Crystal record: Ag5Ge (R32)

Ag5Ge was built from Cu5Ge (R32; itself a constructed crystal) by replacing Cu by Ag.

PBEsol: plane-wave DFT, gave the structure
HSE06: hybrid DFT, relaxed for itself
MACE-MPA-0: machine-learned potential, relaxed for itself
r2SCAN: meta-GGA DFT, relaxed for itself

Computing times, on virtual CPUs of a shared AMD EPYC server
Method | k-points | One run
PBEsol | 10×10×10 | 88 s on 1 CPU
r2SCAN | 10×10×10 | 70 s on 1 CPU
HSE06 | 8×8×8 | 76 s on 8 CPUs
MACE-MPA-0 | n/a | under 1 s on 1 CPU
One run is the wall time to compute the 6-atom cell from scratch, at fixed geometry with those k-points, plus any analysis of its bands, orbitals and charges, which differs between methods.

HSE06 tends to make a metal's bands too wide and its moments too large, so a GGA is often nearer to measurement. The density of states is a broadened average over interpolated bands, and can be 20% or more from the value at the Fermi level itself.

data_Ag5Ge
_symmetry_space_group_name_H-M 'R32'
_symmetry_Int_Tables_number 155
_cell_length_a 4.968
_cell_length_b 4.968
_cell_length_c 14.052
_cell_angle_alpha 90
_cell_angle_beta 90
_cell_angle_gamma 120
loop_
_atom_site_label
_atom_site_fract_x
_atom_site_fract_y
_atom_site_fract_z
Ag1 0 0 0.1669
Ag2 0 0.3342 0
Ge1 0 0 0.5

At 0 K, PBEsol finds no imaginary vibration at the zone centre. In PBEsol it is unstable against its elements.

Property | PBEsol | HSE06 | MACE-MPA-0 | r2SCAN
Formation energy (eV/atom) | 0.033 | 0.071 | 0.059 | 0.088
Volume per atom (Å³) | 16.69 | 17.62 | 18.02 | 17.29
Bulk modulus (GPa) | 113 | n/a | 73 | 99
Density of states at E_F (states/eV per atom) | 0.28 | 0.26 | n/a | 0.28
Shear modulus (GPa) | 26 | n/a | 19 | 18
Debye temperature from elasticity (K) | 210 | n/a | 182 | 179
Highest phonon at Γ (cm⁻¹) | 177 | n/a | 145 | 164

It has no band gap in PBEsol. It has none in HSE06 either.